Relaxed point defects in Cs2In2As2O (C2/m)

Each is one defect in a periodic cell, named by the atoms that it adds and removes. Nearby atoms may have rearranged, and its site needn't be the most stable one. Unless it was free, the lattice is the bulk crystal's, which may come from another functional.

One O vacancy (As16Cs16In16O7, charge +2), loosely relaxed in r2SCAN+rVV10:
55
Lattice="4.3461 -8.6716 -7.18 -4.3461 -8.6716 7.18 -13.1472 0 -0.0251" pbc="T T T"
In -6.359 -8.673 -6.609
As 0.701 -8.671 -5.412
Cs -2.799 -8.666 -4.852
Cs -9.451 -10.913 -4.812
Cs -9.446 -6.403 -4.816
Cs -5.938 -12.99 -2.313
Cs 0.618 -10.812 -2.297
Cs -5.931 -8.677 -2.302
Cs 0.617 -6.543 -2.294
Cs -5.939 -4.366 -2.308
As -2.913 -15.108 -1.82
As -9.484 -13.002 -1.785
As -2.931 -10.836 -1.773
As -9.492 -8.674 -1.8
As -2.922 -6.506 -1.763
As -9.483 -4.342 -1.771
As -2.908 -2.23 -1.815
In -8.592 -15.128 -0.486
In -8.6 -10.82 -0.476
In -8.601 -6.531 -0.471
In -8.593 -2.218 -0.484
In -2.031 -12.961 -0.441
In -2.038 -8.676 -0.447
In -2.033 -4.38 -0.428
O -6.571 -15.212 -0.021
O 0.001 -13.059 -0.007
O -6.571 -10.85 -0.014
O -13.145 -8.671 -0.024
O -6.572 -6.492 -0.01
O -13.149 -4.284 -0.015
O -6.574 -2.13 -0.006
In -11.114 -12.963 0.405
In -4.542 -10.813 0.448
In -11.105 -8.666 0.423
In -11.116 -4.38 0.418
In -4.552 -15.127 0.457
In -4.544 -6.519 0.453
In -4.553 -2.212 0.461
As -3.665 -13.004 1.749
As -10.223 -10.839 1.736
As -10.215 -6.504 1.749
As -10.235 -15.114 1.79
As -3.652 -8.667 1.772
As -3.661 -4.336 1.764
As -10.226 -2.231 1.792
Cs -7.205 -12.975 2.284
Cs -13.76 -10.8 2.269
Cs -7.213 -8.666 2.278
Cs -13.759 -6.53 2.272
Cs -7.205 -4.353 2.29
Cs -3.699 -10.94 4.793
Cs -10.342 -8.677 4.83
Cs -3.698 -6.429 4.788
As -13.847 -8.672 5.395
In -6.791 -8.67 6.584

One O vacancy (As16Cs16In16O7, charge +1, atomic moments summing to 0.4 μB), relaxed in r2SCAN+rVV10:
55
Lattice="4.3461 -8.6716 -7.18 -4.3461 -8.6716 7.18 -13.1472 0 -0.0251" pbc="T T T"
In -6.697 -8.677 -6.746
As 0.701 -8.669 -5.395
Cs -2.849 -8.666 -4.878
Cs -9.448 -10.933 -4.798
Cs -9.447 -6.393 -4.802
Cs -5.938 -13.012 -2.304
Cs 0.628 -10.83 -2.28
Cs -5.939 -8.677 -2.31
Cs 0.632 -6.528 -2.282
Cs -5.925 -4.339 -2.302
As -2.889 -15.167 -1.781
As -9.474 -13.022 -1.767
As -2.922 -10.842 -1.774
As -9.491 -8.677 -1.787
As -2.913 -6.503 -1.772
As -9.468 -4.328 -1.755
As -2.876 -2.166 -1.778
In -8.612 -15.188 -0.47
In -2.034 -12.994 -0.459
In -8.607 -10.836 -0.471
In -2.036 -8.675 -0.459
In -8.604 -6.519 -0.472
In -2.038 -4.348 -0.453
In -8.61 -2.161 -0.472
O -6.572 -15.224 -0.018
O 0.002 -13.052 -0.005
O -6.574 -10.852 -0.012
O -13.145 -8.671 -0.023
O -6.571 -6.491 -0.013
O -0.005 -4.291 0.007
O -6.573 -2.118 -0.007
In -4.535 -15.179 0.446
In -11.112 -12.992 0.43
In -4.541 -10.827 0.446
In -11.105 -8.668 0.436
In -4.538 -6.504 0.445
In -11.116 -4.349 0.435
In -4.532 -2.156 0.445
As -3.675 -13.015 1.736
As -10.224 -10.84 1.749
As -10.219 -6.499 1.748
As -3.67 -4.321 1.748
As -10.267 -15.175 1.753
As -3.658 -8.666 1.757
As -10.254 -2.177 1.756
Cs -7.219 -13.002 2.279
Cs -13.774 -10.816 2.257
Cs -7.206 -8.665 2.285
Cs -13.77 -6.512 2.26
Cs -7.204 -4.331 2.282
Cs -3.699 -10.95 4.777
Cs -3.697 -6.409 4.774
Cs -10.297 -8.676 4.854
As -13.85 -8.672 5.37
In -6.449 -8.666 6.722

One As vacancy (As15Cs16In16O8, charge +3), loosely relaxed in r2SCAN+rVV10:
55
Lattice="4.3461 -8.6716 -7.18 -4.3461 -8.6716 7.18 -13.1472 0 -0.0251" pbc="T T T"
O 4.327 -8.674 -7.17
In -6.781 -8.672 -6.796
As 0.696 -8.67 -5.419
Cs -9.466 -10.847 -5.002
Cs -9.461 -6.488 -5.001
Cs -2.838 -8.666 -4.856
Cs -5.888 -13.065 -2.358
Cs -5.888 -4.295 -2.354
Cs 0.623 -10.843 -2.287
Cs -5.995 -8.674 -2.313
Cs 0.618 -6.507 -2.293
As -2.938 -15.183 -1.785
As -9.491 -13.03 -1.822
As -2.919 -10.805 -1.757
As -2.917 -6.538 -1.752
As -9.491 -4.32 -1.826
As -2.938 -2.16 -1.782
In -8.58 -15.241 -0.459
In -2.085 -13.012 -0.498
In -2.084 -4.333 -0.494
In -8.581 -2.114 -0.456
In -2.025 -8.675 -0.437
In -8.46 -11.275 -0.292
In -8.463 -6.076 -0.294
O -6.556 -10.67 -0.094
O -13.063 -8.667 -0.141
O -6.554 -6.665 -0.098
O -6.565 -15.117 -0.021
O -0.051 -13 0.003
O -0.045 -4.343 -0.01
O -6.565 -2.223 -0.021
In -4.529 -15.177 0.448
In -11.182 -13.092 0.369
In -11.179 -4.244 0.367
In -4.51 -10.825 0.461
In -4.51 -6.515 0.461
In -4.53 -2.162 0.45
In -11.229 -8.668 0.707
As -10.206 -10.854 1.61
As -10.205 -6.484 1.613
As -10.228 -15.171 1.709
As -3.675 -13.003 1.745
As -3.676 -4.34 1.75
As -10.228 -2.173 1.714
As -3.622 -8.671 1.772
Cs -13.837 -10.92 2.281
Cs -7.177 -8.666 2.296
Cs -13.842 -6.413 2.278
Cs -7.103 -13.172 2.477
Cs -7.102 -4.166 2.47
Cs -3.766 -10.808 4.823
Cs -3.766 -6.555 4.826
Cs -10.258 -8.681 4.899
As -13.828 -8.676 5.354
In -6.398 -8.672 6.699

One As vacancy (As15Cs16In16O8, charge -3), loosely relaxed in r2SCAN+rVV10:
55
Lattice="4.3461 -8.6716 -7.18 -4.3461 -8.6716 7.18 -13.1472 0 -0.0251" pbc="T T T"
O -8.792 -8.669 -7.096
In -6.72 -8.665 -6.701
As 0.687 -8.672 -5.384
Cs -2.885 -8.669 -4.951
Cs -9.383 -10.871 -4.836
Cs -9.363 -6.46 -4.835
Cs -5.813 -8.703 -2.351
Cs -5.99 -12.978 -2.3
Cs 0.563 -10.949 -2.331
Cs 0.612 -6.45 -2.302
Cs -6.004 -4.389 -2.306
As -9.505 -13.03 -1.781
As -2.927 -6.47 -1.772
As -9.505 -4.268 -1.811
As -2.897 -15.175 -1.714
As -2.94 -10.888 -1.748
As -2.905 -2.16 -1.742
In -8.561 -6.877 -0.835
In -8.559 -10.484 -0.738
In -8.641 -15.141 -0.508
In -2.128 -8.675 -0.452
In -8.638 -2.176 -0.527
In -2.005 -13.003 -0.398
In -2.008 -4.341 -0.43
O -6.581 -15.207 -0.001
O -13.109 -13.045 0.013
In -11.122 -8.712 -0.019
O -13.117 -4.293 0.005
O -6.585 -2.117 0.012
O -6.531 -10.925 0.078
O -0.176 -8.667 0.123
O -6.543 -6.465 0.058
In -11.014 -4.443 0.434
In -4.549 -15.162 0.478
In -11.016 -12.883 0.474
In -4.531 -10.842 0.516
In -4.539 -6.507 0.485
In -4.547 -2.175 0.46
As -10.236 -6.611 1.689
As -10.215 -2.182 1.746
As -10.208 -15.162 1.76
As -3.633 -13.025 1.81
As -10.249 -10.756 1.788
As -3.686 -8.666 1.83
As -3.635 -4.324 1.776
Cs -7.302 -4.454 2.149
Cs -7.286 -12.893 2.183
Cs -13.75 -10.735 2.272
Cs -7.26 -8.647 2.252
Cs -13.732 -6.571 2.261
Cs -10.3 -8.667 4.817
Cs -3.678 -10.84 4.924
Cs -3.671 -6.483 4.935
As -13.832 -8.655 5.409
In -6.364 -8.675 6.769

One As vacancy (As15Cs16In16O8, charge +1), relaxed in r2SCAN+rVV10:
55
Lattice="4.3461 -8.6716 -7.18 -4.3461 -8.6716 7.18 -13.1472 0 -0.0251" pbc="T T T"
O -8.807 -8.67 -7.188
In -6.754 -8.666 -6.794
As 0.689 -8.668 -5.441
Cs -9.441 -10.839 -4.989
Cs -2.861 -8.656 -4.962
Cs -9.428 -6.494 -4.997
Cs -5.877 -8.666 -2.414
Cs -5.94 -12.938 -2.285
Cs 0.648 -10.794 -2.317
Cs 0.639 -6.544 -2.321
Cs -5.933 -4.408 -2.288
As -2.901 -15.15 -1.777
As -9.479 -12.82 -1.753
As -2.899 -10.807 -1.788
As -2.907 -6.531 -1.777
As -2.9 -2.196 -1.769
As -9.472 -4.525 -1.731
In -8.599 -15.121 -0.527
In -2.047 -12.972 -0.477
In -8.605 -10.471 -0.507
In -8.607 -6.861 -0.491
In -2.052 -4.373 -0.462
In -8.598 -2.219 -0.516
In -2 -8.674 -0.444
O 0.103 -8.661 -0.2
O -6.565 -15.149 -0.073
O -6.564 -2.204 -0.066
O -13.163 -12.978 0.031
O -6.58 -10.763 -0.017
O -6.576 -6.63 -0.019
O -13.165 -4.365 0.033
In -4.535 -15.157 0.431
In -11.107 -12.956 0.398
In -4.531 -10.791 0.441
In -4.53 -6.556 0.449
In -11.111 -4.383 0.41
In -4.535 -2.179 0.437
In -11.301 -8.674 0.829
As -10.223 -15.145 1.674
As -3.692 -12.989 1.734
As -3.707 -4.355 1.746
As -10.229 -2.191 1.677
As -10.225 -10.813 1.756
As -3.583 -8.677 1.787
As -10.221 -6.533 1.759
Cs -7.235 -12.955 2.216
Cs -7.235 -4.369 2.23
Cs -13.838 -10.99 2.392
Cs -7.109 -8.673 2.426
Cs -13.84 -6.356 2.382
Cs -3.707 -10.889 4.906
Cs -10.253 -8.681 4.934
Cs -3.706 -6.482 4.904
As -13.825 -8.674 5.357
In -6.386 -8.673 6.69

One As vacancy (As15Cs16In16O8, charge -1), relaxed in r2SCAN+rVV10:
55
Lattice="4.3461 -8.6716 -7.18 -4.3461 -8.6716 7.18 -13.1472 0 -0.0251" pbc="T T T"
O -8.809 -8.674 -7.139
In -6.746 -8.669 -6.746
As 0.711 -8.676 -5.385
Cs -9.412 -10.875 -4.904
Cs -2.865 -8.673 -4.915
Cs -9.399 -6.46 -4.902
Cs -5.912 -8.68 -2.369
Cs -5.957 -12.958 -2.262
Cs 0.701 -6.514 -2.264
Cs -5.973 -4.389 -2.285
Cs 0.751 -10.818 -2.242
As -2.919 -15.176 -1.756
As -9.48 -13.072 -1.767
As -2.849 -10.831 -1.78
As -2.879 -6.513 -1.785
As -9.491 -4.296 -1.769
As -2.922 -2.17 -1.755
In -8.602 -10.538 -0.785
In -8.659 -6.823 -0.768
In -8.617 -15.194 -0.507
In -2.02 -13.004 -0.461
In -1.969 -8.666 -0.451
In -2.042 -4.349 -0.456
In -8.629 -2.161 -0.509
O -13.016 -8.653 -0.189
O -6.572 -15.218 0.006
O -13.132 -13.04 0.005
O -6.558 -10.799 -0.015
O -6.597 -6.582 -0.035
O -13.151 -4.313 0.004
O -6.584 -2.132 0.002
In -11.057 -12.991 0.405
In -4.526 -10.809 0.434
In -4.559 -6.542 0.42
In -11.076 -4.346 0.408
In -4.537 -15.177 0.469
In -4.55 -2.167 0.464
In -11.173 -8.64 0.78
As -10.217 -15.174 1.75
As -3.705 -4.348 1.747
As -3.667 -13.003 1.75
As -10.279 -10.837 1.776
As -3.596 -8.667 1.763
As -10.297 -6.468 1.83
As -10.223 -2.17 1.751
Cs -7.257 -12.908 2.151
Cs -7.227 -8.671 2.232
Cs -7.273 -4.421 2.152
Cs -13.838 -10.914 2.354
Cs -13.858 -6.407 2.359
Cs -3.727 -10.837 4.886
Cs -10.276 -8.681 4.905
Cs -3.721 -6.51 4.886
As -13.832 -8.675 5.385
In -6.382 -8.674 6.739

One As vacancy (As15Cs16In16O8, charge +2, atomic moments summing to 0.4 μB), relaxed in r2SCAN+rVV10:
55
Lattice="4.3461 -8.6716 -7.18 -4.3461 -8.6716 7.18 -13.1472 0 -0.0251" pbc="T T T"
O 4.331 -8.673 -7.165
In -6.775 -8.67 -6.782
As 0.704 -8.672 -5.416
Cs -9.472 -10.853 -4.986
Cs -9.456 -6.483 -4.988
Cs -2.852 -8.661 -4.877
Cs -5.918 -13.009 -2.307
Cs 0.636 -10.843 -2.318
Cs -6.012 -8.671 -2.32
Cs 0.625 -6.5 -2.323
Cs -5.92 -4.343 -2.302
As -2.928 -15.168 -1.775
As -9.504 -12.98 -1.809
As -2.907 -10.807 -1.781
As -2.914 -6.54 -1.77
As -9.507 -4.364 -1.797
As -2.928 -2.174 -1.767
In -8.593 -15.196 -0.468
In -2.063 -12.993 -0.489
In -1.987 -8.676 -0.462
In -2.068 -4.356 -0.48
In -8.594 -2.153 -0.461
In -8.568 -11.02 -0.358
In -8.578 -6.336 -0.355
O -13.032 -8.667 -0.159
O -6.571 -10.7 -0.076
O -6.577 -6.645 -0.078
O -6.57 -15.13 -0.023
O -0.03 -12.997 0.023
O -0.03 -4.349 0.014
O -6.571 -2.211 -0.021
In -4.533 -15.174 0.449
In -11.147 -13.038 0.402
In -4.519 -10.806 0.439
In -4.526 -6.535 0.443
In -11.15 -4.299 0.41
In -11.084 -8.665 0.514
In -4.535 -2.167 0.456
As -10.229 -15.165 1.717
As -3.682 -12.987 1.734
As -10.208 -10.839 1.712
As -10.209 -6.498 1.726
As -3.686 -4.357 1.743
As -10.228 -2.175 1.721
As -3.608 -8.672 1.762
Cs -13.803 -10.864 2.282
Cs -7.153 -8.67 2.331
Cs -13.805 -6.473 2.279
Cs -7.161 -13.096 2.389
Cs -7.16 -4.24 2.388
Cs -3.735 -10.835 4.845
Cs -3.735 -6.53 4.848
Cs -10.265 -8.681 4.9
As -13.829 -8.676 5.376
In -6.394 -8.672 6.701

One As vacancy (As15Cs16In16O8, charge -2, atomic moments summing to 0.5 μB), loosely relaxed in r2SCAN+rVV10:
55
Lattice="4.3461 -8.6716 -7.18 -4.3461 -8.6716 7.18 -13.1472 0 -0.0251" pbc="T T T"
O -8.801 -8.669 -7.115
In -6.735 -8.663 -6.723
As 0.696 -8.67 -5.383
Cs -9.398 -10.886 -4.883
Cs -2.879 -8.667 -4.925
Cs -9.385 -6.439 -4.874
Cs -5.983 -12.981 -2.295
Cs 0.669 -10.856 -2.256
Cs -5.878 -8.703 -2.346
Cs -5.986 -4.394 -2.279
Cs 0.701 -6.537 -2.216
As -9.501 -13.038 -1.771
As -2.906 -10.865 -1.771
As -2.894 -6.499 -1.786
As -9.5 -4.243 -1.805
As -2.913 -15.176 -1.74
As -2.918 -2.16 -1.748
In -8.585 -6.82 -0.84
In -8.621 -10.529 -0.735
In -8.632 -15.159 -0.5
In -2.018 -4.347 -0.454
In -8.628 -2.149 -0.52
In -2.019 -13.004 -0.426
In -2.068 -8.683 -0.45
O -6.577 -15.204 -0.006
O -13.119 -13.03 -0.015
O -6.563 -10.845 -0.003
O -0.055 -8.682 0.029
O -6.556 -6.516 0.006
O -13.123 -4.314 -0.011
O -6.58 -2.11 0.011
In -11.082 -8.722 0.38
In -4.537 -6.52 0.448
In -11.031 -4.392 0.413
In -4.544 -15.167 0.474
In -11.041 -12.938 0.459
In -4.545 -10.835 0.468
In -4.543 -2.171 0.467
As -10.241 -6.552 1.734
As -10.22 -2.175 1.746
As -10.212 -15.17 1.762
As -3.661 -13.016 1.79
As -3.667 -8.671 1.787
As -3.651 -4.338 1.764
As -10.282 -10.833 1.858
Cs -7.282 -4.437 2.136
Cs -7.267 -12.907 2.18
Cs -7.263 -8.65 2.221
Cs -13.808 -10.798 2.301
Cs -13.774 -6.52 2.283
Cs -10.293 -8.662 4.85
Cs -3.704 -10.832 4.893
Cs -3.688 -6.491 4.905
As -13.84 -8.648 5.396
In -6.372 -8.671 6.754

One Cs vacancy (As16Cs15In16O8, charge -1), relaxed in r2SCAN+rVV10:
55
Lattice="4.3461 -8.6716 -7.18 -4.3461 -8.6716 7.18 -13.1472 0 -0.0251" pbc="T T T"
In -6.757 -8.667 -6.771
As 0.652 -8.666 -5.422
Cs -9.401 -10.81 -4.91
Cs -9.399 -6.512 -4.908
Cs -2.993 -8.661 -4.808
Cs -5.935 -12.939 -2.337
Cs 0.642 -10.839 -2.32
Cs 0.64 -6.51 -2.322
Cs -5.932 -4.413 -2.332
As -2.918 -15.171 -1.769
As -9.472 -12.993 -1.817
As -2.926 -10.824 -1.774
As -9.407 -8.67 -1.794
As -2.929 -6.515 -1.767
As -9.475 -4.35 -1.816
As -2.921 -2.168 -1.767
In -8.606 -15.167 -0.504
In -2.041 -12.994 -0.462
In -8.565 -10.827 -0.493
In -2.036 -8.671 -0.468
In -8.567 -6.516 -0.492
In -2.044 -4.348 -0.461
In -8.608 -2.175 -0.503
O -6.572 -15.177 -0.04
O 0.007 -13.002 -0.031
O -13.136 -8.667 -0.042
O 0.003 -4.332 -0.027
O -6.573 -2.16 -0.042
O -6.619 -11.019 0.205
O -6.618 -6.314 0.197
In -11.098 -12.998 0.406
In -4.568 -10.797 0.408
In -11.086 -8.668 0.405
In -4.568 -6.531 0.414
In -11.101 -4.335 0.406
In -4.547 -15.154 0.452
In -4.548 -2.178 0.454
As -10.225 -15.172 1.704
As -3.658 -12.989 1.748
As -10.231 -10.842 1.727
As -10.234 -6.496 1.726
As -10.229 -2.166 1.704
As -3.668 -8.666 1.751
As -3.652 -4.343 1.754
Cs -7.213 -13.01 2.294
Cs -13.782 -10.827 2.252
Cs -7.224 -8.664 2.296
Cs -13.782 -6.498 2.252
Cs -7.21 -4.312 2.288
Cs -3.706 -10.847 4.872
Cs -10.273 -8.678 4.872
Cs -3.706 -6.505 4.869
As -13.824 -8.669 5.357
In -6.396 -8.671 6.724
O -4.349 -8.666 7.163

One In vacancy (As16Cs16In15O8, charge -3), relaxed in r2SCAN+rVV10:
55
Lattice="4.3461 -8.6716 -7.18 -4.3461 -8.6716 7.18 -13.1472 0 -0.0251" pbc="T T T"
As 0.561 -8.673 -5.415
Cs -9.304 -10.616 -5.072
Cs -9.325 -6.703 -5.07
Cs -2.958 -8.663 -4.899
Cs -6.011 -13.036 -2.35
Cs -5.94 -8.678 -2.379
Cs -6.001 -4.33 -2.357
Cs 0.688 -10.904 -2.289
Cs 0.689 -6.449 -2.29
As -2.988 -15.1 -1.798
As -9.503 -13.009 -1.78
As -2.881 -10.851 -1.752
As -9.481 -8.668 -1.79
As -2.882 -6.495 -1.751
As -9.496 -4.332 -1.788
As -2.99 -2.254 -1.806
In -8.719 -15.334 -0.482
In -8.624 -10.862 -0.497
In -2.021 -8.674 -0.456
In -8.62 -6.479 -0.497
In -8.712 -2.017 -0.479
In -2.01 -13.029 -0.423
In -1.998 -4.318 -0.428
O -6.628 -15.156 -0.007
O -13.12 -12.996 0.015
O -6.57 -10.807 -0.032
O 0.018 -8.672 -0.03
O -6.565 -6.533 -0.035
O -13.108 -4.341 0.003
O -6.62 -2.184 -0.016
In -4.606 -15.153 0.449
In -4.536 -10.85 0.443
In -11.098 -8.669 0.45
In -4.53 -6.492 0.444
In -4.6 -2.189 0.446
In -11.042 -13.049 0.521
In -11.036 -4.288 0.515
As -10.184 -15.171 1.746
As -10.214 -10.801 1.741
As -10.218 -6.538 1.738
As -3.672 -13.008 1.782
As -3.661 -8.674 1.758
As -3.66 -4.335 1.772
As -10.168 -2.178 1.757
Cs -7.242 -13.022 2.247
Cs -13.784 -10.884 2.288
Cs -7.192 -8.663 2.265
Cs -13.788 -6.442 2.302
Cs -7.225 -4.315 2.251
Cs -10.146 -8.689 4.861
As -13.531 -8.673 5.074
Cs -3.593 -10.598 5.25
Cs -3.596 -6.755 5.263
In -6.584 -8.679 6.639
O -4.642 -8.676 7.122

One In vacancy (As16Cs16In15O8, charge -2, atomic moments summing to 0.5 μB), relaxed in r2SCAN+rVV10:
55
Lattice="4.3461 -8.6716 -7.18 -4.3461 -8.6716 7.18 -13.1472 0 -0.0251" pbc="T T T"
As 0.57 -8.677 -5.421
Cs -9.303 -10.628 -5.08
Cs -9.374 -6.702 -5.051
Cs -2.936 -8.703 -4.897
Cs -5.988 -13.014 -2.36
Cs 0.672 -10.886 -2.318
Cs -5.932 -8.705 -2.333
Cs 0.678 -6.46 -2.292
Cs -6.001 -4.331 -2.318
As -2.998 -15.106 -1.802
As -9.499 -13.003 -1.783
As -2.888 -10.854 -1.751
As -9.485 -8.676 -1.784
As -2.901 -6.497 -1.763
As -9.493 -4.332 -1.777
As -2.989 -2.238 -1.811
In -8.65 -15.278 -0.531
In -8.614 -10.854 -0.488
In -2.027 -8.676 -0.461
In -8.617 -6.49 -0.485
In -8.698 -2.037 -0.472
In -2.023 -13.03 -0.43
In -2.009 -4.316 -0.441
O -6.61 -15.126 0.006
O -13.131 -13.013 0.019
O -6.567 -10.812 -0.018
O 0.013 -8.679 -0.03
O -6.564 -6.536 -0.033
O -13.121 -4.338 0.007
O -6.62 -2.205 -0.029
In -11.107 -8.682 0.444
In -4.595 -2.192 0.443
In -4.582 -15.151 0.456
In -11.068 -13.027 0.466
In -4.528 -10.848 0.456
In -4.528 -6.492 0.452
In -11.059 -4.292 0.507
As -10.164 -15.215 1.708
As -10.222 -6.543 1.739
As -3.666 -13.004 1.793
As -10.211 -10.846 1.754
As -3.651 -8.671 1.763
As -3.651 -4.336 1.773
As -10.162 -2.161 1.756
Cs -7.209 -13.019 2.257
Cs -13.802 -10.866 2.303
Cs -7.185 -8.659 2.274
Cs -13.793 -6.444 2.291
Cs -7.224 -4.315 2.26
Cs -10.152 -8.682 4.859
As -13.581 -8.649 5.138
Cs -3.637 -6.742 5.191
Cs -3.598 -10.597 5.252
In -6.565 -8.672 6.64
O -4.621 -8.649 7.127

One interstitial O atom (As16Cs16In16O9, charge -2), loosely relaxed in r2SCAN+rVV10:
57
Lattice="4.3461 -8.6716 -7.18 -4.3461 -8.6716 7.18 -13.1472 0 -0.0251" pbc="T T T"
In -6.769 -8.734 -6.811
As 0.634 -8.802 -5.453
Cs -9.473 -6.546 -4.967
Cs -9.383 -10.791 -4.844
Cs -2.85 -8.612 -4.819
Cs -5.963 -4.34 -2.702
Cs 0.63 -10.817 -2.301
Cs -5.892 -8.677 -2.255
Cs 0.621 -6.476 -2.34
Cs -5.908 -13.011 -2.222
As -9.449 -13.01 -1.788
As -9.489 -8.637 -1.825
As -2.94 -6.405 -1.763
As -9.398 -4.332 -1.776
As -2.938 -2.268 -1.766
As -2.893 -15.213 -1.71
As -2.894 -10.808 -1.708
In -8.59 -15.224 -0.516
In -2.053 -13.012 -0.452
In -8.59 -10.799 -0.512
In -8.494 -6.494 -0.46
In -8.492 -2.173 -0.461
In -2.098 -8.55 -0.435
In -2.008 -4.337 -0.345
O 0.085 -4.33 -0.145
O -6.559 -15.084 -0.028
O -13.154 -13.007 -0.008
O -6.557 -10.928 -0.027
O -0.024 -8.613 -0.011
O -5.831 -4.323 -0.034
O -0.024 -0.055 -0.002
O -6.604 -7.099 0.088
O -6.609 -1.551 0.08
In -11.102 -13.005 0.391
In -11.117 -8.604 0.37
In -4.747 -6.105 0.394
In -11.062 -4.327 0.407
In -4.747 -2.542 0.394
In -4.527 -15.252 0.516
In -4.523 -10.763 0.521
As -10.262 -15.225 1.66
As -10.262 -10.787 1.663
As -3.713 -8.542 1.724
As -10.209 -6.49 1.728
As -10.205 -2.171 1.734
As -3.658 -13.01 1.758
As -3.344 -4.333 2.01
Cs -7.191 -13 2.19
Cs -13.816 -10.787 2.212
Cs -13.729 -6.546 2.34
Cs -7.194 -8.716 2.36
Cs -7.209 -4.33 2.429
Cs -3.727 -10.875 4.837
Cs -10.24 -8.676 4.92
Cs -3.721 -6.542 4.88
As -13.843 -8.704 5.345
In -6.442 -8.8 6.747

One interstitial O atom (As16Cs16In16O9, charge -1, atomic moments summing to 0.6 μB), relaxed in r2SCAN+rVV10:
57
Lattice="4.3461 -8.6716 -7.18 -4.3461 -8.6716 7.18 -13.1472 0 -0.0251" pbc="T T T"
In -6.776 -8.694 -6.779
As 0.644 -8.748 -5.445
Cs -9.399 -10.788 -4.888
Cs -2.864 -8.62 -4.857
Cs -9.464 -6.518 -4.933
Cs -5.933 -4.342 -2.534
Cs -5.94 -13.012 -2.27
Cs 0.616 -10.82 -2.299
Cs -5.93 -8.704 -2.311
Cs 0.634 -6.485 -2.318
As -9.494 -13.005 -1.805
As -9.526 -8.674 -1.827
As -2.927 -6.452 -1.755
As -9.391 -4.334 -1.769
As -2.927 -2.221 -1.752
As -2.915 -15.19 -1.733
As -2.92 -10.822 -1.735
In -8.614 -15.193 -0.51
In -8.615 -10.823 -0.508
In -8.562 -6.542 -0.482
In -8.563 -2.129 -0.483
In -2.059 -13.007 -0.448
In -2.069 -8.613 -0.449
In -2.014 -4.338 -0.386
O -13.083 -4.33 -0.12
O -6.58 -15.081 -0.035
O -0.019 -13.005 0.022
O -6.58 -10.927 -0.035
O -0.018 -8.645 0.003
O -6.613 -7.019 0.003
O -6.617 -1.642 0.001
O -0.022 -0.024 0.006
O -5.407 -4.331 0.217
In -11.117 -13.006 0.405
In -11.117 -8.647 0.402
In -4.654 -6.341 0.389
In -11.067 -4.328 0.413
In -4.657 -2.32 0.391
In -4.549 -15.212 0.481
In -4.548 -10.797 0.481
As -10.249 -15.196 1.698
As -10.25 -10.822 1.7
As -3.702 -8.592 1.729
As -10.218 -6.499 1.724
As -10.212 -2.165 1.729
As -3.672 -13.006 1.764
As -3.396 -4.334 1.961
Cs -7.207 -12.998 2.225
Cs -13.81 -10.813 2.245
Cs -7.208 -8.708 2.32
Cs -13.744 -6.542 2.298
Cs -7.206 -4.332 2.373
Cs -3.712 -10.866 4.862
Cs -10.274 -8.651 4.866
Cs -3.735 -6.535 4.884
As -13.877 -8.666 5.353
In -6.42 -8.733 6.732

One interstitial As atom (As17Cs16In16O8, charge +1), relaxed in r2SCAN+rVV10:
57
Lattice="4.3461 -8.6716 -7.18 -4.3461 -8.6716 7.18 -13.1472 0 -0.0251" pbc="T T T"
In -6.733 -8.713 -6.765
As -5.839 -6.599 -5.428
As 0.96 -8.708 -5.234
As -0.315 -10.851 -5.007
Cs -9.368 -6.538 -4.865
Cs -9.261 -10.837 -4.773
Cs -2.87 -8.566 -4.745
Cs -6.054 -4.581 -2.567
Cs -5.884 -12.976 -2.232
Cs -5.88 -8.724 -2.242
Cs 0.654 -6.535 -2.229
Cs 0.78 -10.848 -1.88
As -9.58 -4.391 -1.86
As -2.89 -15.234 -1.654
As -9.415 -13.037 -1.7
As -2.849 -10.841 -1.651
As -9.409 -8.65 -1.703
As -2.889 -6.45 -1.66
O -6.656 -2.145 -1.094
In -8.688 -2.167 -0.716
In -8.579 -15.244 -0.452
In -8.572 -6.44 -0.462
In -1.992 -13.04 -0.362
In -8.564 -10.844 -0.411
In -1.991 -8.643 -0.365
In -1.987 -4.268 -0.406
In -4.811 -2.164 -0.321
O -6.518 -10.839 0.036
O -13.115 -4.236 0.006
O -13.121 -0.087 0.023
O -6.549 -15.331 0.078
O -13.102 -13.056 0.092
O -13.101 -8.622 0.092
O -6.546 -6.326 0.075
In -11.076 -4.291 0.405
In -4.524 -15.24 0.5
In -11.046 -13.064 0.519
In -4.491 -10.837 0.529
In -11.044 -8.614 0.513
In -4.521 -6.432 0.496
As -10.184 -6.409 1.737
As -10.044 -2.168 1.674
As -3.643 -13.069 1.826
As -10.194 -10.839 1.773
As -3.644 -8.605 1.821
As -3.367 -4.312 1.956
Cs -7.2 -13.036 2.267
Cs -13.74 -10.829 2.307
Cs -7.201 -8.631 2.27
Cs -13.702 -6.468 2.324
Cs -7.224 -4.442 2.433
Cs -10.4 -8.417 4.609
Cs -3.662 -10.846 4.852
Cs -3.706 -6.489 4.959
As -7.135 -10.846 5.284
As -13.936 -8.614 5.324
In -6.336 -8.754 6.772
